Relaxed structures: F-43m CdSe(110) on Cmc21 Rb2S3(100)

3 cells of CdSe(110) on 1 of Rb2S3(100), with [1-1-2] along [001]; the film is strained by +2.1% and −2.0% in the plane and −0.1% along its normal. The learned potential PET-MAD placed the film on the substrate, for up to three pairs of terminations. DFT then relaxed up to 6 Å on each side of the interface, with the rest of the substrate held and the rest of the film rigid, and the same atoms of each slab alone.

The interface (33 Cd, 20 Rb, 30 S and 33 Se atoms), relaxed in r2SCAN+rVV10:
116
Lattice="7.6384 0 0 0 10.3684 0 0 0 56" pbc="T T F"
S 6.469 3.045 7.333
S 2.652 7.331 7.331
Rb 1.786 4.271 8.643
Rb 5.609 6.092 8.646
S 5.302 2.86 9.025
S 1.473 7.5 9.018
Rb 0.042 0.663 9.165
Rb 3.852 9.7 9.171
S 6.441 3.512 10.657
S 2.61 6.855 10.654
S 2.586 1.789 10.985
S 6.401 8.586 10.982
Rb 5.507 1.085 12.68
S 1.402 2.134 12.68
Rb 3.799 4.443 12.68
Rb 7.618 5.926 12.68
S 5.221 8.234 12.68
Rb 1.688 9.284 12.68
S 2.567 1.681 14.35
S 6.386 8.688 14.35
S 6.386 3.503 14.742
S 2.567 6.865 14.742
Rb 7.618 0.741 16.412
S 5.221 3.05 16.412
Rb 1.688 4.1 16.412
Rb 5.507 6.269 16.412
S 1.402 7.318 16.412
Rb 3.799 9.627 16.412
S 6.386 3.503 18.082
S 2.567 6.865 18.082
S 2.567 1.681 18.474
S 6.386 8.688 18.474
S 1.346 2.165 20.099
Rb 3.784 4.477 20.13
Rb 7.637 5.881 20.113
Rb 5.581 1.089 20.185
S 5.23 8.206 20.155
Rb 1.715 9.271 20.191
S 2.501 1.791 21.807
S 6.5 8.461 21.812
S 6.336 3.628 22.17
S 2.68 6.858 22.315
Rb 4.135 9.909 23.505
S 5.131 2.821 23.652
S 1.279 7.539 23.688
Rb 1.602 4.179 23.971
Rb 0.35 0.413 24.166
Rb 5.508 6.172 24.434
S 6.34 2.981 25.369
S 2.378 8.145 25.373
Se 2.784 1.96 26.71
Se 5.801 9.076 26.653
Se 0.386 5.456 26.994
Cd 5.346 1.327 27.059
Cd 0.566 8.06 27.209
Cd 2.654 4.402 27.6
Cd 4.51 8.29 28.823
Cd 1.711 1.228 29.014
Cd 6.821 4.614 29.131
Se 4.365 5.613 29.096
Se 6.809 1.995 29.163
Se 1.963 8.998 29.207
Se 3.035 2.107 31.189
Se 0.529 5.527 31.241
Se 5.632 8.939 31.184
Cd 5.528 1.204 31.321
Cd 3.061 4.755 31.261
Cd 0.52 8.165 31.259
Cd 1.806 1.264 33.392
Se 6.919 2.083 33.391
Cd 6.898 4.72 33.392
Se 4.373 5.539 33.391
Cd 4.352 8.176 33.392
Se 1.827 8.995 33.391
Se 3.1 2.083 35.55
Se 0.554 5.539 35.55
Se 5.646 8.995 35.55
Cd 5.625 1.264 35.551
Cd 3.079 4.72 35.551
Cd 0.532 8.176 35.551
Cd 1.806 1.264 37.709
Se 6.919 2.083 37.708
Cd 6.898 4.72 37.709
Se 4.373 5.539 37.708
Cd 4.352 8.176 37.709
Se 1.827 8.995 37.708
Cd 5.625 1.264 39.868
Se 3.1 2.083 39.867
Cd 3.079 4.72 39.868
Se 0.554 5.539 39.867
Cd 0.532 8.176 39.868
Se 5.646 8.995 39.867
Cd 1.806 1.264 42.026
Se 6.919 2.083 42.025
Cd 6.898 4.72 42.026
Se 4.373 5.539 42.025
Cd 4.352 8.176 42.026
Se 1.827 8.995 42.025
Cd 5.579 1.249 44.126
Cd 3.033 4.705 44.126
Cd 0.487 8.162 44.126
Se 3.057 2.064 44.217
Se 0.511 5.521 44.217
Se 5.603 8.977 44.217
Se 6.901 2.073 46.279
Se 4.355 5.529 46.279
Se 1.809 8.985 46.279
Cd 1.791 1.252 46.451
Cd 6.884 4.708 46.451
Cd 4.337 8.164 46.451
Cd 5.202 1.025 47.932
Cd 2.656 4.481 47.932
Cd 0.11 7.938 47.932
Se 2.944 2.021 48.671
Se 0.398 5.477 48.671
Se 5.49 8.933 48.671

The strained slab of F-43m CdSe(110) alone (33 Cd and 33 Se atoms), relaxed in r2SCAN+rVV10:
66
Lattice="7.6384 0 0 0 10.3684 0 0 0 35.84" pbc="T T F"
Se 2.957 2.022 6.957
Se 0.411 5.479 6.957
Se 5.503 8.935 6.957
Cd 5.217 1.029 7.692
Cd 2.671 4.484 7.691
Cd 0.125 7.941 7.691
Cd 1.804 1.257 9.177
Cd 6.896 4.714 9.177
Cd 4.35 8.169 9.177
Se 6.911 2.079 9.35
Se 4.364 5.535 9.349
Se 1.819 8.99 9.35
Se 3.062 2.069 11.412
Se 0.516 5.525 11.413
Se 5.609 8.981 11.412
Cd 5.588 1.254 11.5
Cd 3.042 4.71 11.499
Cd 0.496 8.166 11.499
Cd 1.805 1.273 13.605
Se 6.919 2.092 13.604
Cd 6.898 4.729 13.605
Se 4.373 5.548 13.604
Cd 4.351 8.185 13.605
Se 1.827 9.005 13.604
Cd 5.625 1.273 15.763
Se 3.1 2.092 15.762
Cd 3.078 4.729 15.763
Se 0.554 5.548 15.762
Cd 0.532 8.185 15.763
Se 5.646 9.005 15.762
Cd 1.805 1.273 17.922
Se 6.919 2.092 17.921
Cd 6.898 4.729 17.922
Se 4.373 5.548 17.921
Cd 4.351 8.185 17.922
Se 1.827 9.005 17.921
Cd 5.625 1.273 20.08
Se 3.1 2.092 20.079
Cd 3.078 4.729 20.08
Se 0.554 5.548 20.079
Cd 0.532 8.185 20.08
Se 5.646 9.005 20.079
Cd 1.805 1.273 22.239
Se 6.919 2.092 22.238
Cd 6.898 4.729 22.239
Se 4.373 5.548 22.238
Cd 4.351 8.185 22.239
Se 1.827 9.005 22.238
Cd 5.579 1.258 24.339
Cd 3.033 4.714 24.339
Cd 0.487 8.171 24.339
Se 3.057 2.073 24.43
Se 0.511 5.53 24.43
Se 5.603 8.986 24.43
Se 6.901 2.082 26.491
Se 4.355 5.538 26.491
Se 1.809 8.994 26.491
Cd 1.791 1.26 26.663
Cd 6.883 4.717 26.663
Cd 4.337 8.173 26.663
Cd 5.202 1.034 28.145
Cd 2.656 4.49 28.145
Cd 0.11 7.947 28.145
Se 2.944 2.03 28.884
Se 0.398 5.486 28.884
Se 5.49 8.942 28.884
